Relaxed structures from a DFT study of SiMe3(NEt2) adsorbed on bare Ru(0001)

They can include metastable forms and reference structures, such as a clean host or a free molecule. Learned potentials proposed many of the starting structures, and made any amorphous part.

A slab (C7H19NRu64Si), relaxed in r2SCAN+rVV10 with the first 32 atoms held:
92
Lattice="10.788 0 0 -5.394 9.3427 0 0 0 27" pbc="T T F"
Ru 0 1.557 5
Ru 2.697 1.557 5
Ru 5.394 1.557 5
Ru 8.091 1.557 5
Ru -1.349 3.893 5
Ru 1.349 3.893 5
Ru 4.045 3.893 5
Ru 6.743 3.893 5
Ru -2.697 6.229 5
Ru 0 6.229 5
Ru 2.697 6.229 5
Ru 5.394 6.229 5
Ru -4.045 8.564 5
Ru -1.349 8.564 5
Ru 1.349 8.564 5
Ru 4.045 8.564 5
Ru 1.349 0.779 7.126
Ru 4.045 0.779 7.126
Ru 6.743 0.779 7.126
Ru 9.44 0.779 7.126
Ru 0 3.114 7.126
Ru 2.697 3.114 7.126
Ru 5.394 3.114 7.126
Ru 8.091 3.114 7.126
Ru -1.349 5.45 7.126
Ru 1.349 5.45 7.126
Ru 4.045 5.45 7.126
Ru 6.743 5.45 7.126
Ru -2.697 7.786 7.126
Ru 0 7.786 7.126
Ru 2.697 7.786 7.126
Ru 5.394 7.786 7.126
Ru 5.404 1.552 9.247
Ru -1.337 3.888 9.249
Ru 1.354 3.885 9.247
Ru 6.749 3.889 9.248
Ru -2.687 6.225 9.249
Ru 0.01 6.222 9.246
Ru 2.708 6.221 9.236
Ru -1.342 8.56 9.242
Ru 1.358 8.559 9.24
Ru 4.052 8.56 9.237
Ru 0.022 1.548 9.255
Ru 8.101 1.549 9.252
Ru 2.698 1.55 9.272
Ru 4.055 3.89 9.251
Ru 5.401 6.222 9.257
Ru -4.034 8.572 9.251
Ru 4.077 0.767 11.292
Ru 6.758 0.775 11.293
Ru 9.413 0.782 11.278
Ru -0.011 3.124 11.295
Ru 2.707 3.135 11.312
Ru 5.418 3.12 11.291
Ru 8.084 3.114 11.291
Ru -1.337 5.45 11.296
Ru 6.747 5.432 11.294
Ru 1.348 5.463 11.29
Ru 4.052 5.453 11.293
Ru -2.68 7.757 11.288
Ru 0.015 7.772 11.287
Ru 2.682 7.774 11.289
Ru 5.389 7.759 11.29
Ru 1.363 0.776 11.397
H 4 0.837 13.447
H 3.084 2.841 13.435
H 5.602 8.052 13.357
H 10.015 0.205 13.508
H -2.93 8.067 13.552
H -0.745 3.068 13.687
N 1.284 0.431 13.884
H 2.038 4.151 14.041
C 5.433 8.971 13.973
C 3.775 0.235 14.347
C 2.494 3.193 14.305
C -2.969 8.906 14.279
H -0.839 8.819 14.422
C -0.508 2.711 14.699
Si 1.19 1.968 14.848
H 9.471 2.042 14.997
H 3.243 3.378 15.081
H 4.093 7.814 15.145
H 3.873 0.921 15.191
H -3.175 8.438 15.249
C 4.945 8.472 15.329
H -0.54 3.59 15.351
H 5.698 7.896 15.867
H 4.604 9.288 15.965
C 1.492 1.607 16.668
H 2.426 1.077 16.86
H 0.686 1.042 17.137
H 1.559 2.569 17.186

A slab (C7H19NRu64Si), relaxed in r2SCAN+rVV10 with the first 32 atoms held:
92
Lattice="10.788 0 0 -5.394 9.3427 0 0 0 27" pbc="T T F"
Ru 0 1.557 5
Ru 2.697 1.557 5
Ru 5.394 1.557 5
Ru 8.091 1.557 5
Ru -1.349 3.893 5
Ru 1.349 3.893 5
Ru 4.045 3.893 5
Ru 6.743 3.893 5
Ru -2.697 6.229 5
Ru 0 6.229 5
Ru 2.697 6.229 5
Ru 5.394 6.229 5
Ru -4.045 8.564 5
Ru -1.349 8.564 5
Ru 1.349 8.564 5
Ru 4.045 8.564 5
Ru 1.349 0.779 7.126
Ru 4.045 0.779 7.126
Ru 6.743 0.779 7.126
Ru 9.44 0.779 7.126
Ru 0 3.114 7.126
Ru 2.697 3.114 7.126
Ru 5.394 3.114 7.126
Ru 8.091 3.114 7.126
Ru -1.349 5.45 7.126
Ru 1.349 5.45 7.126
Ru 4.045 5.45 7.126
Ru 6.743 5.45 7.126
Ru -2.697 7.786 7.126
Ru 0 7.786 7.126
Ru 2.697 7.786 7.126
Ru 5.394 7.786 7.126
Ru 5.402 1.55 9.248
Ru 1.359 3.889 9.237
Ru 4.05 3.889 9.25
Ru 6.753 3.89 9.248
Ru 0.007 6.224 9.238
Ru 2.706 6.224 9.238
Ru 5.402 6.222 9.246
Ru -1.341 8.563 9.247
Ru 1.355 8.559 9.246
Ru 4.055 8.561 9.241
Ru 0.019 1.542 9.251
Ru 2.697 1.544 9.255
Ru 8.101 1.55 9.251
Ru -1.34 3.891 9.257
Ru -2.687 6.222 9.25
Ru -4.036 8.568 9.272
Ru 4.07 0.783 11.296
Ru 6.745 0.769 11.296
Ru 9.415 0.779 11.289
Ru -0.01 3.132 11.289
Ru 2.724 3.138 11.279
Ru 5.406 3.123 11.291
Ru 8.083 3.118 11.294
Ru -1.339 5.443 11.292
Ru 4.044 5.439 11.293
Ru 6.742 5.426 11.29
Ru 1.355 5.469 11.289
Ru -2.676 7.77 11.312
Ru 0.02 7.78 11.29
Ru 2.685 7.779 11.288
Ru 5.376 7.762 11.292
Ru 1.347 0.768 11.395
H 0.174 2.817 13.364
H -3.155 7.577 13.415
H 1.96 2.888 13.508
H 5.443 7.808 13.452
H 9.814 0.868 13.556
H 4.358 1.455 13.656
N 1.097 1.007 13.883
C 1.049 2.487 13.976
H -1.49 7.793 14.021
C -0.232 0.472 14.281
C -2.546 7.895 14.285
H 3.997 8.03 14.434
C 5.047 8.311 14.353
C 3.973 1.377 14.683
Si 2.468 0.297 14.838
H 3.828 2.397 15.044
H -2.774 7.151 15.055
H 0.748 4.227 15.154
H 5.59 7.878 15.195
H 4.771 0.919 15.276
H 10.263 0.89 15.252
C 0.879 3.158 15.334
H 0.004 2.803 15.878
H 1.76 3.033 15.963
C 2.017 0.216 16.662
H -4.305 9.019 16.86
H 1.94 1.196 17.133
H -2.577 9.014 17.172

A slab (C7H19NRu64Si), relaxed in r2SCAN+rVV10 with the first 32 atoms held:
92
Lattice="10.788 0 0 -5.394 9.3427 0 0 0 27" pbc="T T F"
Ru 0 1.557 5
Ru 2.697 1.557 5
Ru 5.394 1.557 5
Ru 8.091 1.557 5
Ru -1.349 3.893 5
Ru 1.349 3.893 5
Ru 4.045 3.893 5
Ru 6.743 3.893 5
Ru -2.697 6.229 5
Ru 0 6.229 5
Ru 2.697 6.229 5
Ru 5.394 6.229 5
Ru -4.045 8.564 5
Ru -1.349 8.564 5
Ru 1.349 8.564 5
Ru 4.045 8.564 5
Ru 1.349 0.779 7.126
Ru 4.045 0.779 7.126
Ru 6.743 0.779 7.126
Ru 9.44 0.779 7.126
Ru 0 3.114 7.126
Ru 2.697 3.114 7.126
Ru 5.394 3.114 7.126
Ru 8.091 3.114 7.126
Ru -1.349 5.45 7.126
Ru 1.349 5.45 7.126
Ru 4.045 5.45 7.126
Ru 6.743 5.45 7.126
Ru -2.697 7.786 7.126
Ru 0 7.786 7.126
Ru 2.697 7.786 7.126
Ru 5.394 7.786 7.126
Ru 2.707 1.55 9.248
Ru 8.101 1.552 9.244
Ru -1.341 3.888 9.247
Ru 1.357 3.889 9.248
Ru 6.753 3.886 9.244
Ru -2.688 6.223 9.247
Ru 0.01 6.227 9.243
Ru 2.707 6.22 9.25
Ru 5.403 6.225 9.243
Ru -4.039 8.558 9.248
Ru -1.336 8.558 9.245
Ru 1.354 8.559 9.248
Ru 0.007 1.55 9.252
Ru 5.399 1.554 9.251
Ru 4.056 3.89 9.252
Ru 4.055 8.561 9.25
Ru 1.349 0.773 11.298
Ru 4.04 0.78 11.291
Ru 6.735 0.79 11.313
Ru 9.472 0.795 11.294
Ru 0.001 3.112 11.298
Ru 2.703 3.113 11.298
Ru 5.394 3.124 11.295
Ru 8.101 3.123 11.295
Ru -1.342 5.449 11.297
Ru 1.345 5.433 11.292
Ru 4.06 5.434 11.294
Ru 6.744 5.447 11.3
Ru -2.694 7.78 11.297
Ru -0.012 7.771 11.29
Ru 2.708 7.771 11.316
Ru 5.414 7.785 11.295
H 6.66 0.653 13.308
H 2.899 8.202 13.288
H 2.114 6.689 13.874
H -1.693 8.131 13.932
H 8.991 0.878 14.21
C 2.503 7.658 14.201
H 0.027 5.635 14.344
C 6.857 0.511 14.438
H 8.015 2.317 14.465
H 4.448 6.814 14.567
N 1.433 8.46 14.739
C 8.13 1.271 14.759
H 5.993 1.004 14.892
H 3.781 0.183 15.007
C -1.541 8.435 14.975
C 3.712 7.423 15.1
C 0.137 5.916 15.397
H 4.187 8.357 15.4
Si 0.077 7.764 15.618
H -2.374 8.035 15.561
H 8.347 1.221 15.83
H 1.06 5.467 15.772
H -0.694 5.46 15.942
H 3.405 6.886 16.001
C 0.25 8.223 17.423
H 0.272 9.308 17.552
H 1.173 7.821 17.847
H -0.587 7.839 18.012

A slab (C7H19NRu64Si), relaxed in r2SCAN+rVV10 with the first 32 atoms held:
92
Lattice="10.788 0 0 -5.394 9.3427 0 0 0 27" pbc="T T F"
Ru 0 1.557 5
Ru 2.697 1.557 5
Ru 5.394 1.557 5
Ru 8.091 1.557 5
Ru -1.349 3.893 5
Ru 1.349 3.893 5
Ru 4.045 3.893 5
Ru 6.743 3.893 5
Ru -2.697 6.229 5
Ru 0 6.229 5
Ru 2.697 6.229 5
Ru 5.394 6.229 5
Ru -4.045 8.564 5
Ru -1.349 8.564 5
Ru 1.349 8.564 5
Ru 4.045 8.564 5
Ru 1.349 0.779 7.126
Ru 4.045 0.779 7.126
Ru 6.743 0.779 7.126
Ru 9.44 0.779 7.126
Ru 0 3.114 7.126
Ru 2.697 3.114 7.126
Ru 5.394 3.114 7.126
Ru 8.091 3.114 7.126
Ru -1.349 5.45 7.126
Ru 1.349 5.45 7.126
Ru 4.045 5.45 7.126
Ru 6.743 5.45 7.126
Ru -2.697 7.786 7.126
Ru 0 7.786 7.126
Ru 2.697 7.786 7.126
Ru 5.394 7.786 7.126
Ru 2.706 1.548 9.248
Ru 5.405 1.549 9.244
Ru 1.357 3.89 9.246
Ru 4.053 3.888 9.247
Ru -2.687 6.223 9.242
Ru 0.008 6.219 9.241
Ru 2.706 6.224 9.244
Ru 5.407 6.22 9.249
Ru -4.036 8.561 9.248
Ru -1.343 8.559 9.242
Ru 1.36 8.561 9.246
Ru 0.001 1.548 9.252
Ru 8.11 1.547 9.266
Ru -1.342 3.885 9.255
Ru 6.753 3.891 9.251
Ru 4.049 8.573 9.252
Ru 1.382 0.78 11.286
Ru 4.058 0.777 11.297
Ru 6.726 0.758 11.289
Ru 0.019 3.133 11.3
Ru 2.718 3.116 11.286
Ru 5.38 3.116 11.289
Ru 8.082 3.128 11.306
Ru 4.046 5.426 11.288
Ru 6.754 5.448 11.294
Ru -1.347 5.464 11.294
Ru 1.359 5.462 11.293
Ru -2.678 7.775 11.293
Ru -0.007 7.775 11.293
Ru 2.674 7.767 11.282
Ru 5.402 7.77 11.292
Ru 9.451 0.773 11.397
H 5.436 8.118 13.311
H -0.18 3.076 13.422
H 1.089 0.747 13.515
H 7.304 2.706 13.453
H 3.668 7.928 13.589
H 1.336 9.055 13.846
N 9.828 0.513 13.926
C 4.58 8.382 13.991
H 1.413 2.987 14.209
C 0.349 1.127 14.254
C 0.382 2.636 14.271
H 8.594 3.571 14.329
C 7.842 2.788 14.416
C 1.671 9.236 14.875
Si 8.463 1.117 14.956
H 7.087 3.129 15.132
H 5.074 6.648 15.113
H 0.708 0.759 15.224
H -0.077 3.064 15.164
C 4.918 7.71 15.318
H 1.908 8.266 15.317
H 6.211 0.309 15.418
H 5.832 8.095 15.769
H 4.104 7.796 16.037
C 9.03 1.278 16.741
H -0.978 2.029 16.88
H 9.389 0.342 17.169
H 8.169 1.6 17.334

The free adsorbate (C7H19NSi), relaxed in r2SCAN+rVV10:
28
C7H19NSi
Si 0.924 -0.453 0.143
C 0.669 -0.789 1.972
H -0.194 -1.431 2.161
H 0.51 0.142 2.522
H 1.543 -1.285 2.403
C 1.384 -2.061 -0.703
H 0.653 -2.855 -0.55
H 1.491 -1.911 -1.779
H 2.344 -2.42 -0.32
C 2.379 0.706 -0.06
H 2.626 0.875 -1.11
H 3.256 0.255 0.41
H 2.218 1.678 0.41
C -2.016 -1.683 -0.424
C -1.828 -0.187 -0.23
N -0.486 0.286 -0.559
C -0.466 1.684 -0.973
C -0.807 2.683 0.131
H -1.416 -2.265 0.277
H -3.06 -1.951 -0.256
H -1.737 -1.98 -1.436
H -2.531 0.339 -0.888
H -2.12 0.078 0.799
H 0.519 1.918 -1.379
H -1.177 1.809 -1.801
H -1.81 2.511 0.527
H -0.101 2.6 0.961
H -0.77 3.707 -0.247

A slab (C7H19NRu64Si), relaxed in rev-vdW-DF2 with the first 32 atoms held:
92
Lattice="10.8452 0 0 -5.4226 9.3922 0 0 0 27.1431" pbc="T T F"
Ru 0 1.565 5.026
Ru 2.711 1.565 5.026
Ru 5.423 1.565 5.026
Ru 8.134 1.565 5.026
Ru -1.356 3.914 5.026
Ru 1.356 3.914 5.026
Ru 4.066 3.914 5.026
Ru 6.779 3.914 5.026
Ru -2.711 6.262 5.026
Ru 0 6.262 5.026
Ru 2.711 6.262 5.026
Ru 5.423 6.262 5.026
Ru -4.066 8.609 5.026
Ru -1.356 8.609 5.026
Ru 1.356 8.609 5.026
Ru 4.066 8.609 5.026
Ru 1.356 0.783 7.164
Ru 4.066 0.783 7.164
Ru 6.779 0.783 7.164
Ru 9.49 0.783 7.164
Ru 0 3.131 7.164
Ru 2.711 3.131 7.164
Ru 5.423 3.131 7.164
Ru 8.134 3.131 7.164
Ru -1.356 5.479 7.164
Ru 1.356 5.479 7.164
Ru 4.066 5.479 7.164
Ru 6.779 5.479 7.164
Ru -2.711 7.827 7.164
Ru 0 7.827 7.164
Ru 2.711 7.827 7.164
Ru 5.423 7.827 7.164
Ru 0.016 1.551 9.301
Ru 2.709 1.554 9.303
Ru 5.427 1.559 9.294
Ru 8.142 1.56 9.297
Ru -1.35 3.912 9.303
Ru 1.365 3.911 9.287
Ru 4.07 3.91 9.296
Ru 6.788 3.911 9.293
Ru -2.703 6.257 9.297
Ru 0.006 6.257 9.287
Ru 2.717 6.258 9.287
Ru 5.429 6.257 9.293
Ru -4.06 8.615 9.317
Ru -1.35 8.61 9.293
Ru 1.361 8.606 9.293
Ru 4.074 8.608 9.29
Ru 2.738 3.154 11.341
Ru 4.086 0.784 11.355
Ru 6.777 0.776 11.357
Ru 9.462 0.779 11.351
Ru -0.012 3.148 11.351
Ru 5.431 3.136 11.352
Ru 8.124 3.134 11.355
Ru -1.351 5.479 11.354
Ru 1.361 5.495 11.351
Ru 4.062 5.471 11.354
Ru 6.779 5.463 11.353
Ru -2.692 7.814 11.364
Ru 0.012 7.823 11.354
Ru 2.701 7.822 11.35
Ru 5.409 7.804 11.354
Ru 1.356 0.772 11.458
H 0.081 2.8 13.401
H 9.838 0.811 13.631
H 1.866 2.947 13.633
H -3.046 7.711 13.602
H 5.524 7.849 13.56
H 4.253 1.674 13.831
N 1.052 1.04 14.025
C 0.946 2.52 14.073
H -1.43 7.985 14.304
C 10.579 0.453 14.391
C -2.508 8.049 14.515
H 4.054 8.009 14.548
C 5.101 8.334 14.47
C 3.898 1.564 14.872
Si 2.443 0.402 15.027
H 0.52 4.295 15.182
H 3.697 2.575 15.259
H -2.753 7.308 15.293
H 5.66 7.922 15.322
H 10.231 0.871 15.354
C 0.667 3.226 15.401
H 4.734 1.139 15.452
H -0.243 2.862 15.897
H 1.511 3.14 16.099
C 1.949 0.335 16.85
H -4.381 9.135 17.034
H 1.802 1.327 17.296
H -2.652 9.238 17.398

A slab (C7H19NRu64Si), relaxed in vdW-DF2 with the first 32 atoms held:
92
Lattice="11.1785 0 0 -5.5893 9.6809 0 0 0 27.9774" pbc="T T F"
Ru 0 1.613 5.181
Ru 2.795 1.613 5.181
Ru 5.589 1.613 5.181
Ru 8.384 1.613 5.181
Ru -1.398 4.034 5.181
Ru 1.398 4.034 5.181
Ru 4.191 4.034 5.181
Ru 6.987 4.034 5.181
Ru -2.795 6.455 5.181
Ru 0 6.455 5.181
Ru 2.795 6.455 5.181
Ru 5.589 6.455 5.181
Ru -4.191 8.874 5.181
Ru -1.398 8.874 5.181
Ru 1.398 8.874 5.181
Ru 4.191 8.874 5.181
Ru 1.398 0.807 7.384
Ru 4.191 0.807 7.384
Ru 6.987 0.807 7.384
Ru 9.782 0.807 7.384
Ru 0 3.227 7.384
Ru 2.795 3.227 7.384
Ru 5.589 3.227 7.384
Ru 8.384 3.227 7.384
Ru -1.398 5.647 7.384
Ru 1.398 5.647 7.384
Ru 4.191 5.647 7.384
Ru 6.987 5.647 7.384
Ru -2.795 8.068 7.384
Ru 0 8.068 7.384
Ru 2.795 8.068 7.384
Ru 5.589 8.068 7.384
Ru 0.009 1.606 9.584
Ru 2.797 1.608 9.581
Ru 5.594 1.609 9.58
Ru 8.391 1.61 9.579
Ru -1.391 4.031 9.584
Ru 1.404 4.031 9.579
Ru 4.196 4.03 9.58
Ru 6.994 4.031 9.58
Ru 0.006 6.45 9.578
Ru -2.788 6.451 9.581
Ru 2.8 6.45 9.579
Ru 5.595 6.451 9.579
Ru -4.186 8.874 9.586
Ru -1.391 8.872 9.579
Ru 1.402 8.871 9.58
Ru 4.198 8.872 9.58
Ru 1.402 0.798 11.721
Ru 4.201 0.811 11.703
Ru 6.987 0.805 11.706
Ru 9.768 0.802 11.702
Ru -0.004 3.233 11.71
Ru 2.81 3.234 11.697
Ru 5.591 3.226 11.704
Ru 8.378 3.228 11.704
Ru -1.395 5.649 11.705
Ru 4.191 5.644 11.704
Ru 6.989 5.643 11.704
Ru 1.401 5.654 11.704
Ru -2.787 8.06 11.707
Ru 0.005 8.065 11.705
Ru 2.792 8.065 11.704
Ru 5.586 8.059 11.703
H 0.134 2.825 14.135
H -2.643 8.515 14.404
H 10.116 0.946 14.518
H 5.599 8.314 14.502
H 1.793 3.022 14.681
H 4.009 1.871 14.791
C 0.814 2.655 14.994
N 0.901 1.19 15.213
H 4.05 8.409 15.348
C 10.725 0.588 15.364
C 5.092 8.735 15.377
C -2.735 8.529 15.496
H -3.411 7.723 15.784
C 3.763 1.749 15.85
H 0.268 4.562 15.863
H -1.746 8.297 15.906
Si 2.316 0.558 16.108
C 0.3 3.514 16.171
H 10.228 0.96 16.273
H 4.649 1.336 16.344
H 3.585 2.742 16.272
H 5.549 8.311 16.274
H -0.708 3.225 16.477
H 0.96 3.433 17.039
C 1.937 0.435 17.967
H -4.517 9.478 18.169
H 1.73 1.418 18.4
H 2.79 0.009 18.504
